Relaxed structures from a DFT study of interstitial F at the coincidence interface of tetragonal WSi2(110) with N-terminated TiN(111)

They can include metastable forms and reference structures, such as a clean host or a free molecule. Learned potentials proposed many of the starting structures, and made any amorphous part.

A periodic cell (FN36Si52Ti27W26), relaxed in r2SCAN with the first 30 atoms held:
142
Lattice="9.0291 0 0 4.4596 7.8509 0 0.211 0.8546 23.8092" pbc="T T T"
Ti 1.488 0.871 19.346
Ti 7.527 0.857 19.289
Ti 6.018 3.502 19.304
Ti 9.008 3.496 19.255
Ti 4.458 6.132 19.273
Ti 7.488 6.1 19.286
Ti 10.525 6.139 19.298
Ti 4.536 0.872 19.383
Ti 3.003 3.52 19.427
N 1.38 2.684 20.333
N 7.472 7.735 20.333
N 4.603 2.68 20.39
N 3.004 5.223 20.354
N 8.992 5.24 20.44
N 4.514 7.879 20.362
N 10.48 7.886 20.368
N 7.53 2.649 20.507
N 6.009 5.255 20.503
W 7.517 4.397 21.996
Si 5.136 3.008 22.128
Si 9.947 2.996 22.067
Si 9.708 5.662 22.109
Si 7.502 7.181 22.072
Si 7.518 1.8 22.158
Si 5.261 5.669 22.156
W 2.986 4.462 22.406
W 5.163 8.274 22.364
W 9.798 8.267 22.392
Si 12.005 7.001 22.517
Si 2.984 1.752 22.559
Si 8.38 4.172 0.606
Si 6.173 0.276 0.748
W 8.417 1.577 0.726
Si 6.183 2.894 0.666
Si 10.658 2.901 0.743
W 6.141 5.487 0.728
Si 8.401 6.782 0.74
Si 1.646 0.255 0.815
W 3.928 1.581 0.8
Si 3.902 4.179 0.753
W 10.64 5.491 0.807
Si 3.886 6.814 0.788
Si 2.801 0.936 3.023
Si 7.314 0.939 2.99
Si 5.036 2.237 3.026
Si 9.532 2.234 3.001
W 2.766 3.536 3.023
W 7.282 3.544 2.998
Si 9.527 4.849 3.015
Si 5.03 4.855 2.988
Si 7.256 6.146 2.994
Si 11.756 6.147 3.02
W 4.995 7.466 3.026
W 9.509 7.474 3.022
Si 1.656 0.281 5.279
Si 6.169 0.277 5.275
W 3.909 1.596 5.282
W 8.419 1.593 5.268
Si 1.646 2.902 5.293
Si 6.168 2.905 5.27
Si 3.874 4.198 5.28
Si 8.395 4.197 5.284
W 6.138 5.511 5.26
W 10.651 5.507 5.28
Si 3.871 6.823 5.285
Si 8.401 6.83 5.267
Si 7.297 0.942 7.549
W 7.292 3.549 7.533
Si 5.003 4.867 7.509
Si 7.28 6.195 7.481
W 4.978 7.51 7.501
W 9.513 7.48 7.528
Si 2.781 0.938 7.587
Si 5.016 2.239 7.56
Si 9.542 2.255 7.564
W 2.752 3.552 7.575
Si 9.531 4.864 7.607
Si 11.756 6.164 7.575
W 6.091 5.584 9.584
W 3.917 1.55 9.812
W 8.432 1.562 9.782
Si 6.158 2.883 9.822
Si 3.916 4.237 9.836
Si 8.351 6.844 9.812
Si 3.888 6.856 9.788
Si 6.092 8.086 9.842
Si 10.637 8.13 9.807
Si 1.69 2.795 9.924
Si 8.268 4.327 9.86
W 10.617 5.537 9.873
F 6.111 3.14 11.619
Si 5.456 4.792 11.75
W 9.358 3.526 11.982
W 2.99 3.61 12.101
Si 8.249 1.168 12.159
Si 10.443 6.127 12.25
Si 4.312 0.889 12.259
N 10.253 7.794 12.981
N 9.13 5.251 13.184
N 11.863 5.388 13.21
N 4.429 2.427 13.275
N 7.729 2.506 13.259
N 1.548 2.581 13.32
N 6.001 5.206 13.319
N 4.402 7.939 13.304
N 7.561 7.916 13.293
Ti 6.029 7.03 14.236
Ti 7.563 4.305 14.259
Ti 4.44 4.324 14.351
Ti 12.071 6.947 14.445
Ti 2.939 1.766 14.479
Ti 6.031 1.779 14.451
Ti 10.552 4.336 14.514
Ti 8.941 6.944 14.483
Ti 9.134 1.771 14.573
N 4.538 0.862 15.648
N 7.519 0.867 15.628
N 6.019 3.483 15.575
N 4.48 6.116 15.578
N 7.473 6.093 15.576
N 1.546 0.818 15.671
N 3.04 3.503 15.679
N 9.001 3.526 15.658
N 10.512 6.129 15.665
Ti 7.52 2.616 16.844
Ti 6.014 5.232 16.76
Ti 8.985 5.237 16.822
Ti 1.536 2.622 16.891
Ti 4.509 2.61 16.869
Ti 2.968 5.242 16.87
Ti 4.462 7.868 16.867
Ti 7.486 7.861 16.86
Ti 10.517 7.856 16.88
N 5.989 6.96 18.038
N 3.025 1.751 18.11
N 6.025 1.762 18.071
N 9.029 1.755 18.069
N 4.509 4.367 18.058
N 7.484 4.375 18.051
N 10.518 4.373 18.072
N 8.99 6.976 18.06
N 12.006 6.981 18.099

A periodic cell (FN36Si52Ti27W26), relaxed in r2SCAN with the first 30 atoms held:
142
Lattice="9.0291 0 0 4.4596 7.8509 0 0.211 0.8546 23.8092" pbc="T T T"
Ti 1.488 0.871 19.346
Ti 7.527 0.857 19.289
Ti 6.018 3.502 19.304
Ti 9.008 3.496 19.255
Ti 4.458 6.132 19.273
Ti 7.488 6.1 19.286
Ti 10.525 6.139 19.298
Ti 4.536 0.872 19.383
Ti 3.003 3.52 19.427
N 1.38 2.684 20.333
N 7.472 7.735 20.333
N 4.603 2.68 20.39
N 3.004 5.223 20.354
N 8.992 5.24 20.44
N 4.514 7.879 20.362
N 10.48 7.886 20.368
N 7.53 2.649 20.507
N 6.009 5.255 20.503
W 7.517 4.397 21.996
Si 5.136 3.008 22.128
Si 9.947 2.996 22.067
Si 9.708 5.662 22.109
Si 7.502 7.181 22.072
Si 7.518 1.8 22.158
Si 5.261 5.669 22.156
W 2.986 4.462 22.406
W 5.163 8.274 22.364
W 9.798 8.267 22.392
Si 12.005 7.001 22.517
Si 2.984 1.752 22.559
Si 8.383 4.155 0.606
Si 6.176 0.26 0.75
W 8.421 1.56 0.729
Si 1.632 2.885 0.743
Si 6.185 2.877 0.668
W 6.144 5.47 0.727
Si 8.404 6.765 0.738
Si 1.65 0.237 0.816
W 3.93 1.564 0.802
Si 3.905 4.163 0.754
W 10.644 5.474 0.807
Si 3.891 6.797 0.789
Si 2.805 0.905 3.026
Si 7.319 0.909 2.993
Si 5.039 2.206 3.027
Si 9.537 2.204 3.003
W 2.772 3.507 3.024
W 7.286 3.514 2.998
Si 5.035 4.826 2.988
Si 9.533 4.819 3.014
Si 7.26 6.116 2.994
Si 11.763 6.118 3.021
W 5 7.436 3.027
W 9.514 7.444 3.023
Si 1.659 0.237 5.287
Si 6.173 0.233 5.274
W 3.912 1.551 5.287
W 8.426 1.55 5.27
Si 1.651 2.857 5.293
Si 6.172 2.86 5.268
Si 3.878 4.154 5.277
Si 8.404 4.156 5.28
W 6.145 5.468 5.26
W 10.658 5.466 5.28
Si 3.882 6.784 5.299
Si 8.405 6.787 5.268
Si 7.3 0.888 7.546
W 7.298 3.487 7.525
Si 5.008 4.807 7.504
Si 7.278 6.144 7.487
W 4.98 7.447 7.517
W 9.514 7.423 7.53
Si 2.79 0.892 7.596
Si 5.037 2.19 7.569
Si 9.548 2.192 7.578
W 2.755 3.497 7.573
Si 9.539 4.81 7.594
Si 11.766 6.109 7.579
W 6.113 5.465 9.586
W 3.969 1.527 9.816
W 8.393 1.553 9.79
Si 6.174 2.847 9.805
Si 3.909 4.162 9.805
Si 8.3 4.257 9.821
Si 3.898 6.808 9.802
Si 8.358 6.789 9.801
Si 10.638 8.066 9.8
Si 1.698 2.722 9.934
W 10.626 5.484 9.874
Si 6.141 8.011 10.009
F 6.085 7.997 11.632
Si 5.322 4.955 11.752
W 9.342 3.482 11.982
W 3.041 3.6 12.094
Si 8.09 1.156 12.167
Si 10.459 6.103 12.245
Si 4.386 0.901 12.267
N 10.317 7.792 12.963
N 4.504 2.46 13.24
N 7.636 2.565 13.193
N 9.14 5.248 13.173
N 11.861 5.385 13.224
N 1.552 2.591 13.297
N 5.985 5.257 13.294
N 13.324 7.981 13.347
N 7.672 7.953 13.376
Ti 7.543 4.344 14.225
Ti 6.029 7.07 14.284
Ti 4.447 4.342 14.352
Ti 2.961 1.779 14.452
Ti 6.036 1.816 14.468
Ti 9.129 1.791 14.521
Ti 10.553 4.348 14.521
Ti 8.954 6.955 14.489
Ti 12.061 6.963 14.454
N 7.514 0.893 15.64
N 6.022 3.513 15.574
N 8.992 3.537 15.641
N 4.481 6.133 15.579
N 7.477 6.11 15.57
N 1.541 0.851 15.66
N 4.55 0.886 15.664
N 3.046 3.514 15.673
N 10.514 6.133 15.674
Ti 7.524 2.638 16.844
Ti 6.018 5.251 16.76
Ti 8.979 5.25 16.825
Ti 1.538 2.625 16.875
Ti 4.507 2.631 16.871
Ti 2.978 5.254 16.876
Ti 4.455 7.891 16.863
Ti 7.49 7.878 16.855
Ti 10.517 7.86 16.891
N 5.989 6.974 18.034
N 3.024 1.762 18.108
N 6.027 1.769 18.07
N 9.03 1.765 18.065
N 4.514 4.373 18.062
N 7.483 4.382 18.053
N 10.517 4.378 18.066
N 8.987 6.984 18.061
N 12.01 6.989 18.101

A periodic cell (FN36Si52Ti27W26), relaxed in r2SCAN with the first 30 atoms held:
142
Lattice="9.0291 0 0 4.4596 7.8509 0 0.211 0.8546 23.8092" pbc="T T T"
Ti 1.488 0.871 19.346
Ti 7.527 0.857 19.289
Ti 6.018 3.502 19.304
Ti 9.008 3.496 19.255
Ti 4.458 6.132 19.273
Ti 7.488 6.1 19.286
Ti 10.525 6.139 19.298
Ti 4.536 0.872 19.383
Ti 3.003 3.52 19.427
N 1.38 2.684 20.333
N 7.472 7.735 20.333
N 4.603 2.68 20.39
N 3.004 5.223 20.354
N 8.992 5.24 20.44
N 4.514 7.879 20.362
N 10.48 7.886 20.368
N 7.53 2.649 20.507
N 6.009 5.255 20.503
W 7.517 4.397 21.996
Si 5.136 3.008 22.128
Si 9.947 2.996 22.067
Si 9.708 5.662 22.109
Si 7.502 7.181 22.072
Si 7.518 1.8 22.158
Si 5.261 5.669 22.156
W 2.986 4.462 22.406
W 5.163 8.274 22.364
W 9.798 8.267 22.392
Si 12.005 7.001 22.517
Si 2.984 1.752 22.559
Si 8.378 4.173 0.611
W 8.416 1.579 0.736
Si 6.183 2.895 0.674
Si 10.658 2.903 0.748
W 6.14 5.488 0.737
Si 8.401 6.783 0.744
Si 1.645 0.255 0.819
Si 6.172 0.277 0.752
W 3.927 1.581 0.807
Si 3.9 4.18 0.758
W 10.641 5.492 0.814
Si 3.887 6.815 0.791
Si 2.802 0.938 3.033
Si 7.315 0.943 2.997
Si 5.036 2.239 3.034
Si 9.531 2.237 3.009
W 2.768 3.539 3.037
W 7.281 3.546 3.016
Si 5.031 4.857 2.998
Si 9.527 4.851 3.023
Si 7.253 6.147 3.004
Si 11.756 6.149 3.026
W 4.994 7.469 3.038
W 9.508 7.475 3.034
Si 1.65 0.283 5.288
Si 6.168 0.282 5.271
W 3.911 1.599 5.303
W 8.419 1.6 5.295
Si 1.649 2.904 5.3
Si 6.168 2.909 5.292
Si 3.879 4.199 5.297
Si 8.39 4.198 5.303
W 6.138 5.511 5.289
W 10.65 5.509 5.294
Si 3.878 6.829 5.298
Si 8.396 6.828 5.277
Si 7.259 6.19 7.514
W 4.989 7.508 7.539
W 9.515 7.479 7.525
Si 2.802 0.946 7.568
Si 7.289 0.95 7.554
Si 5.028 2.253 7.612
Si 9.549 2.252 7.583
W 2.757 3.558 7.59
W 7.28 3.555 7.603
Si 5.014 4.876 7.566
Si 9.531 4.859 7.602
Si 11.762 6.165 7.556
W 6.115 5.568 9.697
Si 3.813 6.844 9.737
Si 8.436 6.828 9.727
W 3.928 1.54 9.827
W 8.416 1.551 9.798
Si 3.894 4.278 9.844
Si 10.629 8.109 9.807
Si 1.645 0.383 9.862
Si 1.689 2.846 9.934
Si 8.315 4.314 9.868
W 10.631 5.529 9.86
Si 6.175 2.883 9.978
F 6.126 7.223 11.246
Si 5.452 4.406 11.76
W 9.336 3.529 11.991
W 2.998 3.572 12.108
Si 8.173 1.167 12.157
Si 10.466 6.105 12.25
Si 4.352 0.88 12.272
N 10.287 7.779 12.973
N 7.649 2.539 13.189
N 5.996 5.153 13.235
N 9.138 5.253 13.177
N 11.878 5.367 13.201
N 4.476 2.414 13.265
N 1.543 2.564 13.31
N 7.604 7.923 13.318
N 13.391 7.958 13.302
Ti 7.551 4.317 14.239
Ti 6.023 7.001 14.203
Ti 4.439 4.33 14.364
Ti 12.073 6.946 14.432
Ti 2.949 1.753 14.474
Ti 6.035 1.781 14.468
Ti 9.128 1.776 14.545
Ti 10.554 4.33 14.516
Ti 8.943 6.938 14.483
N 7.521 0.868 15.624
N 6.019 3.488 15.574
N 8.998 3.519 15.649
N 4.487 6.114 15.559
N 7.468 6.089 15.557
N 1.538 0.821 15.651
N 4.538 0.86 15.654
N 3.039 3.496 15.676
N 10.514 6.125 15.662
Ti 7.524 2.619 16.841
Ti 6.016 5.234 16.752
Ti 8.981 5.233 16.816
Ti 1.535 2.625 16.88
Ti 4.506 2.612 16.869
Ti 2.976 5.24 16.865
Ti 4.459 7.869 16.853
Ti 7.483 7.858 16.853
Ti 10.515 7.853 16.878
N 7.484 4.375 18.049
N 5.987 6.962 18.032
N 3.023 1.751 18.107
N 6.027 1.76 18.069
N 9.03 1.754 18.063
N 4.51 4.367 18.058
N 10.518 4.372 18.066
N 8.988 6.975 18.056
N 12.008 6.982 18.097

A periodic cell (FN36Si52Ti27W26), relaxed in r2SCAN with the first 30 atoms held:
142
Lattice="9.0291 0 0 4.4596 7.8509 0 0.211 0.8546 23.8092" pbc="T T T"
Ti 1.488 0.871 19.346
Ti 7.527 0.857 19.289
Ti 6.018 3.502 19.304
Ti 9.008 3.496 19.255
Ti 4.458 6.132 19.273
Ti 7.488 6.1 19.286
Ti 10.525 6.139 19.298
Ti 4.536 0.872 19.383
Ti 3.003 3.52 19.427
N 1.38 2.684 20.333
N 7.472 7.735 20.333
N 4.603 2.68 20.39
N 3.004 5.223 20.354
N 8.992 5.24 20.44
N 4.514 7.879 20.362
N 10.48 7.886 20.368
N 7.53 2.649 20.507
N 6.009 5.255 20.503
W 7.517 4.397 21.996
Si 5.136 3.008 22.128
Si 9.947 2.996 22.067
Si 9.708 5.662 22.109
Si 7.502 7.181 22.072
Si 7.518 1.8 22.158
Si 5.261 5.669 22.156
W 2.986 4.462 22.406
W 5.163 8.274 22.364
W 9.798 8.267 22.392
Si 12.005 7.001 22.517
Si 2.984 1.752 22.559
Si 8.387 4.158 0.605
Si 6.18 0.261 0.748
W 8.425 1.563 0.733
Si 1.638 2.888 0.745
Si 6.191 2.879 0.668
W 6.15 5.472 0.732
Si 8.409 6.768 0.74
Si 1.654 0.239 0.815
W 3.935 1.566 0.804
Si 3.91 4.165 0.754
W 10.649 5.477 0.811
Si 3.897 6.799 0.788
Si 2.816 0.91 3.026
Si 7.328 0.914 2.991
Si 5.05 2.21 3.025
Si 9.546 2.208 3.001
W 2.783 3.512 3.031
W 7.295 3.518 3.007
Si 5.048 4.831 2.993
Si 9.543 4.824 3.015
Si 7.269 6.12 2.996
Si 11.771 6.121 3.018
W 5.01 7.44 3.033
W 9.523 7.448 3.032
Si 1.674 0.241 5.286
Si 6.186 0.238 5.282
W 3.927 1.562 5.295
W 8.443 1.554 5.284
Si 1.669 2.865 5.28
Si 6.188 2.865 5.266
Si 3.897 4.161 5.285
Si 8.415 4.162 5.281
W 6.161 5.476 5.288
W 10.675 5.467 5.29
Si 3.893 6.789 5.28
Si 8.419 6.792 5.27
Si 7.319 0.896 7.541
Si 5.038 4.819 7.527
Si 7.31 6.149 7.53
W 5.012 7.434 7.535
W 9.55 7.438 7.521
Si 2.827 0.898 7.569
Si 5.055 2.195 7.579
Si 9.573 2.207 7.553
W 2.781 3.508 7.586
W 7.299 3.511 7.552
Si 9.567 4.83 7.582
Si 11.79 6.119 7.575
W 6.169 5.523 9.742
W 3.962 1.514 9.825
W 8.436 1.523 9.776
Si 3.916 4.159 9.795
Si 8.37 4.179 9.752
Si 3.934 6.822 9.849
Si 6.109 8.102 9.754
Si 10.663 8.073 9.791
Si 1.709 2.772 9.948
Si 6.207 2.85 9.864
W 10.648 5.5 9.867
Si 8.457 6.824 9.91
F 7.576 6.322 11.33
Si 5.188 4.878 11.815
W 9.34 3.529 11.983
W 3.014 3.602 12.095
Si 8.204 1.186 12.151
Si 4.343 0.909 12.277
Si 10.457 6.112 12.256
N 10.257 7.786 12.97
N 4.479 2.453 13.248
N 7.642 2.548 13.187
N 9.14 5.247 13.193
N 11.85 5.404 13.233
N 1.53 2.592 13.311
N 5.955 5.231 13.294
N 4.374 7.964 13.293
N 7.575 7.967 13.328
Ti 7.537 4.333 14.225
Ti 6.024 7.072 14.249
Ti 4.435 4.335 14.401
Ti 2.935 1.79 14.466
Ti 6.025 1.806 14.453
Ti 9.114 1.792 14.549
Ti 10.556 4.352 14.515
Ti 8.935 6.963 14.491
Ti 12.062 6.969 14.457
N 7.512 0.888 15.623
N 6.016 3.504 15.575
N 8.987 3.542 15.641
N 4.473 6.133 15.583
N 7.463 6.107 15.567
N 1.533 0.845 15.661
N 4.534 0.881 15.652
N 3.028 3.511 15.688
N 10.502 6.141 15.668
Ti 7.508 2.631 16.84
Ti 8.97 5.247 16.818
Ti 6.012 5.252 16.762
Ti 1.533 2.632 16.878
Ti 4.501 2.624 16.869
Ti 2.963 5.252 16.875
Ti 4.452 7.883 16.861
Ti 7.48 7.874 16.855
Ti 10.515 7.866 16.88
N 5.986 6.971 18.036
N 3.019 1.759 18.109
N 6.022 1.767 18.072
N 9.024 1.764 18.064
N 4.507 4.373 18.061
N 7.481 4.382 18.05
N 10.511 4.38 18.069
N 8.984 6.984 18.057
N 12.004 6.99 18.101

A periodic cell (FN36Si52Ti27W26), relaxed in r2SCAN with the first 30 atoms held:
142
Lattice="9.0291 0 0 4.4596 7.8509 0 0.211 0.8546 23.8092" pbc="T T T"
Ti 1.488 0.871 19.346
Ti 7.527 0.857 19.289
Ti 6.018 3.502 19.304
Ti 9.008 3.496 19.255
Ti 4.458 6.132 19.273
Ti 7.488 6.1 19.286
Ti 10.525 6.139 19.298
Ti 4.536 0.872 19.383
Ti 3.003 3.52 19.427
N 1.38 2.684 20.333
N 7.472 7.735 20.333
N 4.603 2.68 20.39
N 3.004 5.223 20.354
N 8.992 5.24 20.44
N 4.514 7.879 20.362
N 10.48 7.886 20.368
N 7.53 2.649 20.507
N 6.009 5.255 20.503
W 7.517 4.397 21.996
Si 5.136 3.008 22.128
Si 9.947 2.996 22.067
Si 9.708 5.662 22.109
Si 7.502 7.181 22.072
Si 7.518 1.8 22.158
Si 5.261 5.669 22.156
W 2.986 4.462 22.406
W 5.163 8.274 22.364
W 9.798 8.267 22.392
Si 12.005 7.001 22.517
Si 2.984 1.752 22.559
Si 8.394 4.15 0.605
Si 6.188 0.254 0.747
W 8.433 1.554 0.726
Si 1.643 2.879 0.743
Si 6.198 2.87 0.664
W 6.156 5.464 0.724
Si 8.414 6.759 0.737
Si 1.662 0.23 0.814
W 3.942 1.558 0.799
Si 3.916 4.157 0.751
W 10.655 5.468 0.805
Si 3.902 6.79 0.787
Si 2.827 0.893 3.022
Si 7.341 0.897 2.989
Si 5.062 2.194 3.023
Si 9.559 2.191 3
W 2.793 3.495 3.02
W 7.308 3.502 2.993
Si 5.057 4.813 2.985
Si 9.555 4.807 3.01
Si 7.283 6.104 2.99
Si 11.785 6.105 3.017
W 5.022 7.424 3.023
W 9.536 7.431 3.019
Si 1.692 0.218 5.285
Si 6.208 0.215 5.272
W 3.947 1.533 5.279
W 8.459 1.529 5.264
Si 1.685 2.838 5.288
Si 6.204 2.841 5.263
Si 3.913 4.135 5.276
Si 8.437 4.137 5.27
W 6.178 5.449 5.254
W 10.692 5.447 5.275
Si 3.912 6.762 5.281
Si 8.44 6.77 5.262
W 7.347 3.454 7.512
Si 5.054 4.78 7.5
Si 7.332 6.119 7.471
W 5.037 7.423 7.502
W 9.564 7.402 7.525
Si 2.837 0.865 7.589
Si 7.35 0.86 7.552
Si 5.076 2.158 7.564
Si 9.598 2.167 7.563
W 2.802 3.472 7.57
Si 9.581 4.783 7.591
Si 11.806 6.078 7.57
W 6.194 5.418 9.568
W 3.988 1.484 9.832
W 8.472 1.494 9.79
Si 6.224 2.818 9.787
Si 3.972 4.134 9.824
Si 8.349 4.195 9.795
Si 8.408 6.747 9.807
Si 3.95 6.758 9.825
Si 6.159 7.973 9.842
Si 10.697 8.024 9.809
W 10.645 5.441 9.862
Si 1.732 2.715 9.952
F 4.163 6.513 11.635
Si 5.248 5.119 11.751
W 9.335 3.508 11.989
W 3.023 3.58 12.102
Si 8.181 1.212 12.181
Si 4.348 0.873 12.26
Si 10.435 6.083 12.251
N 10.267 7.765 12.981
N 4.478 2.445 13.232
N 7.627 2.58 13.203
N 9.102 5.248 13.175
N 1.528 2.608 13.318
N 5.952 5.287 13.306
N 11.811 5.355 13.267
N 7.564 7.944 13.297
N 13.381 8.05 13.396
Ti 7.498 4.356 14.219
Ti 4.425 4.344 14.335
Ti 6.005 7.095 14.296
Ti 2.936 1.79 14.45
Ti 6.009 1.821 14.445
Ti 10.524 4.358 14.547
Ti 8.922 6.965 14.484
Ti 12.041 6.987 14.464
Ti 9.114 1.819 14.574
N 4.525 0.884 15.645
N 7.493 0.901 15.642
N 6.002 3.516 15.569
N 4.459 6.143 15.585
N 7.454 6.117 15.576
N 1.53 0.864 15.677
N 3.03 3.521 15.674
N 8.966 3.56 15.659
N 10.491 6.148 15.671
Ti 7.507 2.644 16.846
Ti 5.996 5.255 16.763
Ti 8.959 5.26 16.826
Ti 1.529 2.632 16.891
Ti 4.493 2.629 16.863
Ti 2.96 5.259 16.872
Ti 4.441 7.894 16.872
Ti 7.475 7.885 16.857
Ti 10.501 7.864 16.884
N 5.98 6.976 18.036
N 3.019 1.765 18.11
N 6.016 1.771 18.069
N 9.021 1.77 18.07
N 4.503 4.375 18.06
N 7.471 4.386 18.055
N 10.508 4.384 18.071
N 8.979 6.991 18.063
N 12.001 6.992 18.101

A periodic cell (FN36Si52Ti27W26), relaxed in r2SCAN with the first 30 atoms held:
142
Lattice="9.0291 0 0 4.4596 7.8509 0 0.211 0.8546 23.8092" pbc="T T T"
Ti 1.488 0.871 19.346
Ti 7.527 0.857 19.289
Ti 6.018 3.502 19.304
Ti 9.008 3.496 19.255
Ti 4.458 6.132 19.273
Ti 7.488 6.1 19.286
Ti 10.525 6.139 19.298
Ti 4.536 0.872 19.383
Ti 3.003 3.52 19.427
N 1.38 2.684 20.333
N 7.472 7.735 20.333
N 4.603 2.68 20.39
N 3.004 5.223 20.354
N 8.992 5.24 20.44
N 4.514 7.879 20.362
N 10.48 7.886 20.368
N 7.53 2.649 20.507
N 6.009 5.255 20.503
W 7.517 4.397 21.996
Si 5.136 3.008 22.128
Si 9.947 2.996 22.067
Si 9.708 5.662 22.109
Si 7.502 7.181 22.072
Si 7.518 1.8 22.158
Si 5.261 5.669 22.156
W 2.986 4.462 22.406
W 5.163 8.274 22.364
W 9.798 8.267 22.392
Si 12.005 7.001 22.517
Si 2.984 1.752 22.559
Si 8.381 4.157 0.604
Si 6.175 0.261 0.747
W 8.419 1.561 0.726
Si 6.184 2.878 0.666
Si 10.659 2.886 0.741
W 6.143 5.471 0.724
Si 8.402 6.766 0.737
Si 1.648 0.238 0.813
W 3.929 1.565 0.8
Si 3.904 4.164 0.752
W 10.642 5.475 0.804
Si 3.889 6.798 0.787
Si 2.803 0.906 3.021
Si 7.316 0.911 2.99
Si 5.039 2.208 3.023
Si 9.534 2.205 2.999
W 2.769 3.509 3.019
W 7.283 3.515 2.994
Si 5.034 4.827 2.983
Si 9.53 4.82 3.009
Si 7.258 6.118 2.991
Si 11.759 6.119 3.016
W 4.998 7.438 3.022
W 9.512 7.445 3.019
Si 1.659 0.24 5.282
Si 6.168 0.234 5.282
W 3.911 1.554 5.275
W 8.423 1.551 5.265
Si 1.648 2.859 5.284
Si 6.17 2.862 5.264
Si 3.877 4.156 5.269
Si 8.401 4.158 5.277
W 6.143 5.471 5.256
W 10.655 5.467 5.272
Si 3.875 6.784 5.278
Si 8.403 6.789 5.26
Si 7.295 0.888 7.55
W 2.758 3.5 7.546
W 7.3 3.487 7.531
Si 4.996 4.805 7.495
Si 7.283 6.141 7.482
W 9.516 7.429 7.516
W 4.982 7.458 7.511
Si 2.799 0.895 7.581
Si 5.03 2.19 7.565
Si 9.552 2.202 7.561
Si 9.544 4.816 7.598
Si 11.763 6.111 7.566
W 6.085 5.466 9.565
W 3.94 1.538 9.819
W 8.422 1.517 9.79
Si 6.17 2.839 9.805
Si 3.899 4.164 9.797
Si 8.306 4.247 9.802
Si 3.887 6.8 9.794
Si 6.118 8.028 9.794
Si 10.607 8.042 9.814
Si 1.694 2.751 9.947
W 10.655 5.464 9.857
Si 8.333 6.765 9.919
F 8.104 6.608 11.561
Si 5.332 4.941 11.75
W 9.351 3.5 11.995
W 3.049 3.602 12.099
Si 8.181 1.165 12.153
Si 4.323 0.876 12.274
Si 10.446 6.092 12.256
N 10.253 7.77 12.991
N 4.488 2.449 13.244
N 7.649 2.547 13.191
N 9.174 5.21 13.24
N 11.868 5.387 13.223
N 1.554 2.604 13.312
N 5.996 5.248 13.296
N 4.379 7.963 13.3
N 7.565 7.999 13.39
Ti 7.552 4.33 14.227
Ti 6.031 7.082 14.268
Ti 6.027 1.808 14.438
Ti 4.458 4.347 14.356
Ti 12.064 6.964 14.448
Ti 2.95 1.805 14.487
Ti 9.13 1.797 14.537
Ti 10.562 4.353 14.543
Ti 8.948 6.972 14.515
N 7.518 0.887 15.623
N 6.025 3.505 15.572
N 8.995 3.538 15.65
N 4.481 6.136 15.581
N 7.473 6.109 15.579
N 1.539 0.852 15.673
N 4.545 0.886 15.663
N 3.054 3.525 15.689
N 10.514 6.141 15.674
Ti 7.522 2.63 16.84
Ti 6.018 5.249 16.763
Ti 8.98 5.247 16.827
Ti 1.536 2.632 16.888
Ti 4.51 2.625 16.872
Ti 2.976 5.254 16.875
Ti 4.456 7.886 16.864
Ti 7.485 7.877 16.867
Ti 10.521 7.864 16.884
N 5.987 6.971 18.036
N 3.025 1.762 18.113
N 6.029 1.768 18.072
N 9.029 1.764 18.065
N 4.514 4.374 18.063
N 7.482 4.381 18.051
N 10.518 4.38 18.073
N 8.988 6.985 18.061
N 12.009 6.991 18.102
